Relaxed structures from a DFT study of B on Si's site in SiO2 (P3221)

They can include metastable forms and reference structures, such as a clean host or a free molecule. Learned potentials proposed many of the starting structures, and made any amorphous part.

A periodic cell (BO96Si47, net moment 1 μB), relaxed in HSE06:
144
Lattice="-12.2981 4.2602 0 -2.4596 -12.7805 0 7.3788 4.2602 10.8321" pbc="T T T"
Si -3.595 -6.291 0.002
Si -11.012 -2.006 0.029
Si -6.07 -1.996 0.005
Si -1.164 -1.992 0.006
O -4.646 -10.225 0.631
O -12.003 -6.107 0.632
O -7.075 -6.041 0.62
O -7.163 2.588 0.636
O -2.156 -6.011 0.662
O -9.552 -1.77 0.662
O -4.626 -1.732 0.666
O -12.008 2.511 0.656
O -2.188 -11.029 1.127
O -4.683 1.85 1.111
O -9.527 -6.785 1.151
O -4.616 -6.764 1.156
O -12.012 -2.501 1.195
O -7.083 -2.496 1.154
O -2.166 -2.481 1.169
O -9.563 1.71 1.16
Si -3.636 -10.758 1.768
Si -10.984 -6.55 1.797
Si -6.074 -6.523 1.789
Si -1.171 -6.512 1.834
Si -8.531 -2.254 1.812
Si -3.62 -2.252 1.813
Si -11.005 1.992 1.812
Si -6.131 2.084 1.776
O -6.587 -7.897 2.445
O -4.139 -3.643 2.43
O -1.738 0.64 2.371
O -6.624 0.692 2.423
O -11.485 -7.919 2.478
O -1.715 -7.877 2.485
O -9.038 -3.629 2.472
O 0.758 -3.641 2.452
O -10.901 -5.409 2.935
O -6.014 -5.396 2.941
O -3.548 -9.673 2.958
O -1.111 -5.388 2.987
O -3.536 -1.159 2.997
O -8.443 -1.122 2.956
O 1.391 -1.15 2.969
O -6.037 3.185 2.954
Si -7.515 -8.502 3.617
Si -2.638 -8.531 3.635
Si -9.984 -4.271 3.609
Si -5.067 -4.271 3.589
Si -0.16 -4.26 3.621
Si -7.509 0.022 3.592
Si -2.595 0.011 3.578
Si -9.973 4.245 3.626
O -10.947 -3.145 4.243
O -5.994 -3.13 4.242
O -3.594 -7.43 4.32
O -8.382 -7.342 4.311
O -1.073 -3.109 4.277
O -8.449 1.127 4.285
O -3.532 1.118 4.267
O 1.386 1.123 4.266
O -4.13 -4.901 4.736
O -6.54 -0.616 4.719
O -1.574 -0.567 4.684
O -4.123 3.615 4.749
O -1.69 -9.165 4.775
O -9.056 -4.874 4.784
O 0.782 -4.895 4.762
O -9.045 3.625 4.789
Si -3.638 -6.262 5.438
Si 1.292 -6.281 5.399
Si -6.075 -2.003 5.387
Si -1.069 -1.927 5.37
Si 1.301 2.243 5.423
Si -8.505 2.256 5.434
Si -3.599 2.25 5.412
Si -8.505 -6.224 5.467
O -2.162 -6.034 6.038
O -9.547 -1.786 6.026
O 0.4 -1.714 5.985
O -4.62 -1.791 6.06
O -7.043 2.508 6.053
O -2.144 2.498 6.052
O 2.754 2.499 6.066
O -7.09 -5.932 6.179
O -7.088 -2.481 6.54
O 0.294 -6.764 6.569
O -4.632 -6.671 6.637
O 2.811 -2.494 6.618
O -2.064 -2.316 6.576
O 0.301 1.744 6.588
O -4.593 1.76 6.583
O -7.079 6.035 6.589
Si -1.162 -6.514 7.206
Si -8.542 -2.26 7.192
Si -3.541 -2.184 7.177
Si 1.334 -2.232 7.197
Si -6.048 2.012 7.222
Si -1.153 2.007 7.226
Si 3.763 2.015 7.227
Si -6.064 -6.428 7.332
O -3.993 -3.69 7.696
O 0.753 -3.6 7.808
O -1.673 -7.885 7.872
O 3.243 -7.888 7.864
O -6.573 0.634 7.861
O -1.693 0.641 7.887
O 3.254 0.633 7.874
O -4.11 4.94 7.927
O -1.095 -5.373 8.345
O 3.82 -5.377 8.325
O -3.544 -1.138 8.394
O 1.37 -1.12 8.363
O -5.973 3.139 8.37
O -1.081 3.134 8.375
O 3.827 3.14 8.381
O -6.005 -5.348 8.519
Si 2.309 -8.506 9.025
Si -0.157 -4.231 8.979
Si -7.489 -0.045 9.002
Si -2.616 0.011 9.049
Si 2.325 -0.005 9.025
Si -5.057 4.275 9.048
Si -0.147 4.271 9.026
B -5.414 -4.525 9.436
O -1.1 -3.104 9.636
O 1.377 -7.367 9.677
O -6.017 -3.328 9.706
O 3.904 -3.19 9.725
O -3.565 1.132 9.702
O 1.406 1.13 9.697
O -6.014 5.395 9.696
O -1.081 5.408 9.67
O 0.797 -4.846 10.121
O -6.528 -0.774 10.065
O -4.34 -4.914 10.197
O 3.263 -0.671 10.151
O -1.683 -0.618 10.202
O -4.146 3.633 10.214
O 0.785 3.635 10.178
O 5.702 3.643 10.18
Si 1.286 -6.218 10.805
Si -6.058 -2.133 10.789
Si -1.159 -2.009 10.82
Si -1.227 6.529 10.817

A periodic cell (BO96Si47, charge +1, net moment 2 μB), relaxed in HSE06:
144
Lattice="-12.2981 4.2602 0 -2.4596 -12.7805 0 7.3788 4.2602 10.8321" pbc="T T T"
Si -3.59 -6.313 0.035
Si -6.066 -2.026 0.013
Si -8.538 2.259 0.023
O -4.614 -10.296 0.62
O -12.002 2.496 0.645
O -2.201 -5.956 0.747
O -9.536 -1.734 0.65
O -4.628 -1.725 0.668
O -7.088 2.523 0.663
O -12.369 -6.089 0.817
O -7.258 -6.062 0.77
O -9.839 -6.697 0.932
O -2.152 -11.02 1.017
O -4.716 -6.74 1.095
O -12.015 -2.453 1.137
O -7.087 -2.518 1.162
O -2.166 -2.497 1.154
O -9.546 1.774 1.181
O -4.625 1.768 1.16
Si -3.607 -10.766 1.775
Si -6.131 -6.522 1.827
Si -1.142 -6.48 1.842
Si -8.538 -2.258 1.804
Si -3.611 -2.237 1.809
Si -11.008 1.999 1.814
Si -6.078 2.01 1.815
Si -11.12 -6.54 1.857
O -1.643 -7.883 2.449
O -9.095 -3.634 2.434
O -4.14 -3.619 2.44
O -1.607 0.63 2.438
O -11.528 -7.927 2.518
O -6.563 -7.919 2.495
O 0.774 -3.638 2.461
O -6.604 0.633 2.46
O -3.465 -9.652 2.91
O -10.984 -5.374 2.935
O -6.004 -5.391 2.963
O -1.062 -5.405 3.031
O -8.456 -1.15 2.972
O -3.507 -1.114 2.961
O 1.347 -1.146 2.983
O -6.008 3.132 2.97
Si -7.535 -8.518 3.632
Si -2.575 -8.502 3.608
Si -5.062 -4.253 3.599
Si -10.032 -4.238 3.596
Si -0.142 -4.24 3.644
Si -7.532 -0.003 3.616
Si -2.568 0.022 3.598
Si -10.019 4.221 3.674
O -8.472 -7.353 4.232
O -10.974 -3.101 4.23
O -3.496 1.184 4.215
O -3.54 -7.391 4.255
O -5.996 -3.118 4.253
O -1.1 -3.109 4.266
O -8.476 1.123 4.274
O 1.36 1.129 4.286
O -4.115 -4.877 4.745
O -1.653 -9.137 4.761
O -9.118 -4.881 4.754
O 0.799 -4.848 4.804
O -6.601 -0.622 4.779
O -1.651 -0.595 4.77
O -9.078 3.603 4.82
O -4.181 3.644 4.817
Si -3.619 -6.256 5.405
Si 1.283 -6.257 5.409
Si -8.558 -6.245 5.403
Si -6.073 -2.003 5.409
Si -1.155 -1.983 5.417
Si -3.607 2.264 5.408
Si 1.31 2.271 5.43
Si -8.538 2.222 5.45
O -7.108 -5.971 6.048
O -9.538 -1.808 6.025
O 0.313 -1.775 6.04
O -2.152 2.544 6.033
O 2.772 2.513 6.049
O -2.17 -6.028 6.065
O -4.625 -1.744 6.06
O -7.078 2.45 6.089
O 0.292 -6.752 6.579
O -4.645 -6.71 6.565
O -7.07 -2.52 6.574
O -2.162 -2.455 6.59
O 2.766 -2.531 6.622
O -4.597 1.714 6.561
O 0.306 1.809 6.599
O -7.082 6.015 6.569
Si -6.098 -6.462 7.206
Si -1.165 -6.522 7.224
Si -8.544 -2.31 7.179
Si 1.291 -2.274 7.218
Si -3.616 -2.2 7.226
Si -6.038 1.982 7.225
Si 3.762 1.996 7.213
Si -1.163 2.051 7.206
O 3.219 0.613 7.826
O -1.696 0.667 7.824
O -1.677 -7.901 7.874
O -9.057 -3.669 7.857
O -4.152 -3.552 7.923
O 0.77 -3.65 7.867
O -6.545 0.598 7.904
O -4.148 4.945 7.865
O 3.825 -5.429 8.333
O -1.103 -5.404 8.386
O -6.023 -5.322 8.362
O -3.56 -1.08 8.381
O 1.335 -1.143 8.365
O -5.951 3.107 8.373
O 3.834 3.096 8.391
O -1.121 3.156 8.376
Si 2.306 -8.539 9.026
Si -0.163 -4.268 9.025
Si -5.06 -4.238 9.043
Si -7.479 -0.111 8.983
Si 2.328 -0.044 8.994
Si -2.605 0.058 8.999
Si -5.058 4.283 9.018
Si -0.153 4.26 9.032
O 1.375 -7.39 9.664
O -1.099 -3.123 9.663
O 1.445 1.069 9.74
O -3.542 1.173 9.679
O -6.02 5.395 9.67
O -1.068 5.41 9.694
O -6.015 -3.105 9.797
O 4.039 -3.345 9.911
O -6.453 -0.963 10.017
O 3.325 -0.776 10.027
O -1.64 -0.578 10.124
O -4.164 -4.877 10.209
O 0.778 -4.887 10.182
O 0.777 3.589 10.163
O 5.711 3.641 10.186
O -4.108 3.684 10.175
Si 1.29 -6.272 10.82
B -6.162 -2.151 10.827
Si -1.242 -1.983 10.785
Si -3.607 2.304 10.829
Si 6.219 2.254 10.83

A periodic cell (BO96Si47, net moment 1 μB), relaxed in HSE06:
144
Lattice="-12.2981 4.2602 0 -2.4596 -12.7805 0 7.3788 4.2602 10.8321" pbc="T T T"
Si -6.075 -2.011 0.004
Si -1.143 -2.006 0.002
Si -8.537 2.281 0.012
O -4.598 -10.304 0.626
O -9.527 -1.744 0.646
O -2.212 -6.031 0.698
O -4.63 -1.738 0.656
O -11.994 2.484 0.665
O -7.075 2.516 0.652
O -12.434 -6.068 0.825
O -7.269 -6.086 0.781
O -9.86 -6.691 0.93
O -2.133 -11.149 0.972
O -4.72 -6.766 1.082
O -2.164 -2.494 1.148
O -12.006 -2.435 1.139
O -7.082 -2.531 1.154
O -9.525 1.771 1.182
O -4.612 1.774 1.169
Si -3.557 -10.792 1.749
Si -11.185 -6.521 1.805
Si -6.127 -6.541 1.821
Si -1.15 -6.482 1.816
Si -8.533 -2.271 1.8
Si -3.611 -2.24 1.8
Si -10.983 1.995 1.823
Si -6.073 2.009 1.809
O -9.089 -3.646 2.43
O -4.135 -3.617 2.44
O -1.606 0.629 2.441
O -11.53 -7.915 2.507
O -6.551 -7.933 2.507
O -1.599 -7.857 2.506
O -11.486 0.612 2.469
O -6.593 0.628 2.451
O -3.394 -9.675 2.882
O -10.994 -5.376 2.916
O -3.507 -1.112 2.948
O -5.994 -5.402 2.952
O -1.091 -5.356 2.965
O -8.438 -1.163 2.966
O 1.373 -1.162 3.001
O -6.006 3.125 2.973
Si -7.526 -8.534 3.641
Si -2.546 -8.519 3.617
Si -10.035 -4.262 3.582
Si -5.05 -4.269 3.594
Si -0.14 -4.245 3.626
Si -7.511 -0.018 3.611
Si -2.564 0.019 3.596
Si -9.986 4.217 3.669
O -10.958 -3.118 4.233
O -3.496 1.169 4.229
O -8.451 -7.369 4.254
O -3.541 -7.439 4.278
O -5.984 -3.145 4.264
O -1.068 -3.097 4.263
O -8.456 1.102 4.275
O 1.382 1.099 4.317
O -9.115 -4.903 4.739
O -4.091 -4.908 4.72
O -1.638 -9.159 4.779
O 0.772 -4.885 4.791
O -6.565 -0.64 4.758
O -1.652 -0.602 4.769
O -9.024 3.594 4.801
O -4.175 3.621 4.824
Si -3.612 -6.28 5.407
Si 1.292 -6.275 5.411
Si -8.54 -6.247 5.41
Si -6.064 -2.021 5.416
Si -1.148 -1.983 5.426
Si -8.518 2.206 5.449
Si -3.606 2.245 5.426
Si 1.324 2.25 5.447
O -9.542 -1.796 6.035
O -2.147 2.531 6.044
O -2.158 -6.052 6.057
O -7.095 -5.955 6.058
O -4.618 -1.774 6.071
O 0.306 -1.749 6.074
O -7.068 2.403 6.112
O 2.783 2.497 6.072
O 0.299 -6.779 6.578
O -4.641 -6.703 6.571
O -7.084 -2.518 6.558
O -2.158 -2.476 6.581
O 2.751 -2.532 6.592
O -4.589 1.699 6.582
O 0.313 1.796 6.613
O -7.063 6.015 6.579
Si -1.155 -6.535 7.223
Si -6.087 -6.433 7.229
Si -8.535 -2.266 7.205
Si 1.301 -2.266 7.232
Si -3.611 -2.247 7.238
Si -1.157 2.04 7.218
Si 3.785 1.993 7.231
Si -6.033 1.941 7.265
O -1.691 0.657 7.831
O -1.673 -7.908 7.881
O 3.242 -7.901 7.864
O -4.113 -3.613 7.914
O 0.768 -3.64 7.873
O 3.253 0.61 7.855
O -4.14 4.959 7.863
O -6.502 0.577 7.973
O 3.83 -5.385 8.332
O -1.083 -5.413 8.38
O -6.017 -5.312 8.387
O -3.538 -1.111 8.381
O 1.379 -1.146 8.389
O -5.943 3.118 8.366
O -1.111 3.149 8.387
O 3.858 3.1 8.399
Si 2.328 -8.528 9.031
Si -0.155 -4.273 9.03
Si -2.601 0.033 9.001
Si 2.329 -0.011 9.02
Si -5.043 4.283 9.01
Si -0.158 4.269 9.041
Si -5.085 -4.182 9.079
Si -7.483 -0.089 9.082
O 1.38 -7.402 9.684
O 3.888 -3.178 9.701
O -1.099 -3.142 9.675
O -5.965 -3.012 9.71
O 1.407 1.129 9.681
O -3.53 1.154 9.683
O -6.001 5.39 9.681
O -1.075 5.422 9.685
O -1.62 -0.591 10.119
O -4.162 -4.865 10.219
O 0.788 -4.895 10.184
O -6.661 -0.803 10.248
O 3.273 -0.653 10.153
O 0.763 3.621 10.194
O 5.733 3.64 10.187
O -4.084 3.674 10.156
B -6.201 -2.052 10.716
Si 1.309 -6.272 10.83
Si -1.259 -2.001 10.798
Si 3.749 -2.037 10.822
Si -3.6 2.294 10.822

A periodic cell (BO96Si47, charge +1, net moment 2 μB), relaxed in HSE06:
144
Lattice="-12.2981 4.2602 0 -2.4596 -12.7805 0 7.3788 4.2602 10.8321" pbc="T T T"
Si -6.115 -10.515 0.007
Si -8.515 -6.273 0.002
Si -3.598 -6.286 0.011
Si -10.983 -2.005 0.034
Si -6.071 -2.008 0.003
Si -1.201 -1.986 -0.001
O -7.055 -6.064 0.637
O -2.135 -6.032 0.631
O -12.056 2.555 0.646
O -7.163 2.586 0.622
O -4.659 -10.327 0.66
O -12.002 -6.051 0.666
O -9.53 -1.754 0.672
O -4.626 -1.737 0.654
O -2.184 -11.107 1.046
O -9.614 1.842 1.05
O -9.53 -6.768 1.152
O -4.592 -6.759 1.19
O -11.985 -2.516 1.186
O -7.072 -2.502 1.165
O -2.183 -2.51 1.159
O -4.703 1.824 1.15
Si -3.601 -10.83 1.768
Si -10.976 -6.529 1.817
Si -6.057 -6.538 1.811
Si -1.148 -6.519 1.809
Si -8.519 -2.261 1.823
Si -3.632 -2.261 1.807
Si -11.04 2.038 1.779
Si -6.148 2.088 1.799
O -11.486 -7.92 2.445
O -4.157 -3.647 2.43
O 0.769 -3.612 2.421
O -6.572 -7.913 2.467
O -1.673 -7.888 2.464
O -9.036 -3.64 2.469
O -1.643 0.578 2.453
O -6.658 0.707 2.451
O -3.483 -9.704 2.918
O -1.094 -5.382 2.95
O -10.885 -5.421 2.982
O -6.016 -5.415 2.971
O -3.545 -1.161 2.983
O -8.433 -1.144 2.983
O 1.382 -1.137 2.958
O -6.064 3.212 2.956
Si -7.52 -8.499 3.629
Si -2.598 -8.549 3.602
Si -9.976 -4.258 3.624
Si -5.067 -4.279 3.594
Si -0.153 -4.247 3.587
Si -7.518 0.011 3.625
Si -2.601 -0.017 3.604
Si -9.971 4.252 3.604
O -10.934 -3.125 4.245
O -3.538 1.133 4.223
O 1.388 1.137 4.229
O -3.559 -7.434 4.274
O -8.357 -7.317 4.333
O -5.991 -3.146 4.268
O -1.091 -3.119 4.256
O -8.468 1.107 4.313
O -4.119 -4.902 4.743
O 0.782 -4.875 4.737
O -1.673 -9.158 4.772
O -9.043 -4.845 4.81
O -6.542 -0.633 4.753
O -1.715 -0.637 4.807
O -9.049 3.627 4.767
O -4.149 3.612 4.777
Si -3.591 -6.274 5.388
Si 1.289 -6.253 5.39
Si -6.127 -2.036 5.416
Si -1.16 -2.014 5.42
Si -3.615 2.229 5.399
Si 1.307 2.238 5.403
Si -8.535 2.259 5.438
Si -8.525 -6.206 5.482
O -2.151 -6.023 6.048
O -9.561 -1.74 6.039
O -2.164 2.473 6.05
O 0.279 -1.763 6.079
O -7.075 2.512 6.067
O 2.76 2.471 6.052
O -7.095 -5.905 6.222
O -4.702 -1.869 6.189
O -7.148 -2.537 6.547
O -4.599 -6.706 6.591
O 0.301 -6.746 6.565
O -2.183 -2.536 6.585
O 2.756 -2.476 6.601
O -4.619 1.712 6.551
O 0.298 1.722 6.552
O -7.076 6.046 6.614
Si -1.148 -6.52 7.214
Si -8.589 -2.255 7.21
Si 1.296 -2.253 7.233
Si -6.057 2.009 7.211
Si -1.151 1.974 7.2
Si 3.746 1.995 7.232
Si -6.023 -6.485 7.256
Si -3.585 -2.22 7.266
O -1.665 -7.904 7.849
O 3.178 -7.882 7.871
O -4.181 -3.69 7.918
O 0.774 -3.64 7.857
O -1.682 0.602 7.861
O 3.247 0.607 7.873
O -6.59 0.65 7.881
O -4.04 4.978 8.002
O -5.926 3.163 8.33
O -1.097 -5.397 8.375
O 3.826 -5.39 8.352
O 1.356 -1.14 8.395
O -1.069 3.099 8.353
O 3.777 3.124 8.382
O -5.891 -5.283 8.469
O -3.508 -1.168 8.454
Si 2.243 -8.512 9.028
Si -0.152 -4.259 9.019
Si -7.514 -0.023 9.017
Si 2.317 -0.018 9.034
Si -0.128 4.23 8.998
B -5.071 -4.203 9.084
Si -2.571 0.014 9.066
Si -5.047 4.278 9.071
O -5.84 -3.203 9.621
O -1.078 5.369 9.638
O 1.307 -7.382 9.685
O 3.856 -3.178 9.721
O -1.102 -3.12 9.656
O -3.519 1.144 9.696
O 1.394 1.124 9.69
O -6.012 5.405 9.682
O -4.179 -4.933 9.907
O -6.547 -0.72 10.102
O 0.786 -4.867 10.179
O 3.258 -0.661 10.173
O -1.633 -0.612 10.21
O -4.14 3.634 10.23
O 0.784 3.623 10.174
O 5.649 3.64 10.173
Si -1.187 6.512 10.749
Si -6.034 -2.079 10.783

A periodic cell (BO96Si47, charge -1), relaxed in HSE06:
144
Lattice="-12.2981 4.2602 0 -2.4596 -12.7805 0 7.3788 4.2602 10.8321" pbc="T T T"
Si -6.101 -10.532 0.018
Si -3.608 -6.288 0.001
Si -1.169 -1.992 0.003
O -7.078 -6.03 0.632
O -2.162 -6.022 0.649
O -4.638 -1.724 0.643
O -7.138 2.562 0.629
O -4.645 -10.333 0.668
O -12.018 -6.059 0.662
O -9.536 -1.77 0.65
O -12.046 2.525 0.689
O -2.168 -11.129 1.061
O -11.995 -2.486 1.145
O -2.192 -2.503 1.142
O -9.566 1.809 1.1
O -9.53 -6.755 1.168
O -4.621 -6.764 1.161
O -7.08 -2.502 1.153
O -4.681 1.801 1.163
Si -3.575 -10.836 1.769
Si -10.995 -6.527 1.8
Si -6.079 -6.522 1.797
Si -1.144 -6.506 1.801
Si -8.529 -2.258 1.809
Si -3.636 -2.248 1.793
Si -10.991 2.027 1.794
Si -6.144 2.065 1.788
O -6.596 -7.899 2.446
O -4.167 -3.632 2.413
O -11.477 -7.899 2.49
O -1.648 -7.877 2.467
O -9.037 -3.637 2.464
O -11.496 0.647 2.465
O -1.641 0.592 2.478
O -6.634 0.681 2.455
O -3.464 -9.694 2.91
O -1.075 -5.372 2.941
O -10.909 -5.397 2.955
O -6.014 -5.402 2.953
O -8.445 -1.138 2.964
O -3.547 -1.143 2.961
O 1.395 -1.135 2.974
O -6.047 3.18 2.96
Si -7.527 -8.504 3.618
Si -2.586 -8.537 3.598
Si -9.98 -4.265 3.613
Si -5.065 -4.269 3.593
Si -0.147 -4.24 3.606
Si -7.513 0 3.619
Si -2.602 -0.019 3.62
Si -9.968 4.254 3.625
O -10.925 -3.121 4.241
O -3.538 1.13 4.243
O -3.545 -7.427 4.261
O -8.39 -7.341 4.313
O -5.99 -3.14 4.257
O -1.099 -3.126 4.266
O -8.461 1.104 4.306
O 1.384 1.12 4.279
O -4.096 -4.907 4.705
O -6.549 -0.64 4.744
O -4.13 3.614 4.747
O -1.657 -9.157 4.764
O -9.058 -4.871 4.788
O 0.769 -4.886 4.766
O -1.718 -0.654 4.807
O -9.041 3.622 4.784
Si -3.621 -6.279 5.403
Si 1.285 -6.268 5.405
Si -6.069 -2.027 5.425
Si -8.538 2.244 5.441
Si -3.613 2.244 5.404
Si 1.307 2.25 5.426
Si -8.492 -6.218 5.471
Si -1.215 -2.04 5.458
O -2.159 -6.04 6.04
O -9.569 -1.754 6.058
O -4.643 -1.82 6.122
O 0.246 -1.782 6.092
O -7.09 2.488 6.094
O -2.16 2.483 6.051
O 2.762 2.488 6.069
O -7.079 -5.913 6.16
O -7.132 -2.512 6.528
O 0.283 -6.781 6.557
O -4.639 -6.733 6.55
O -2.212 -2.566 6.602
O 2.732 -2.49 6.587
O -4.62 1.751 6.56
O 0.296 1.77 6.587
O -7.071 6.036 6.593
Si -1.168 -6.529 7.21
Si -8.557 -2.258 7.209
Si 1.278 -2.259 7.231
Si -6.056 2.009 7.237
Si -1.164 2.004 7.227
Si 3.769 2 7.229
Si -6.022 -6.377 7.319
Si -3.67 -2.372 7.309
O -1.685 -7.907 7.858
O 3.194 -7.879 7.87
O 0.79 -3.643 7.883
O -6.564 0.64 7.906
O -1.676 0.623 7.873
O 3.252 0.615 7.869
O -4.107 4.984 7.902
O -4.164 -3.72 7.961
O 3.833 -5.382 8.344
O -1.067 -5.416 8.371
O -3.539 -1.163 8.39
O 1.359 -1.128 8.378
O -1.106 3.134 8.375
O 3.815 3.117 8.389
O -5.949 3.159 8.358
O -5.872 -5.314 8.474
Si 2.284 -8.516 9.035
B -5.019 -4.261 9.029
Si -0.15 -4.274 9.031
Si -7.494 -0.042 9.036
Si -2.615 -0.023 9.02
Si 2.315 -0.008 9.024
Si -5.027 4.304 9.021
Si -0.176 4.283 9.023
O -5.883 -3.213 9.578
O 1.333 -7.398 9.695
O 3.868 -3.172 9.708
O -1.08 -3.135 9.676
O -3.534 1.132 9.67
O 1.396 1.136 9.681
O -6.001 5.396 9.694
O -1.086 5.433 9.655
O -4.17 -4.798 10.105
O 0.795 -4.887 10.185
O -6.576 -0.731 10.153
O 3.249 -0.66 10.164
O -1.667 -0.63 10.18
O -4.107 3.643 10.174
O 0.756 3.634 10.172
O 5.677 3.64 10.187
Si -6.03 -2.15 10.734
Si -1.215 6.631 10.749
Si -1.16 -2.012 10.827
Si -3.605 2.26 10.819
Si 1.294 2.27 10.823
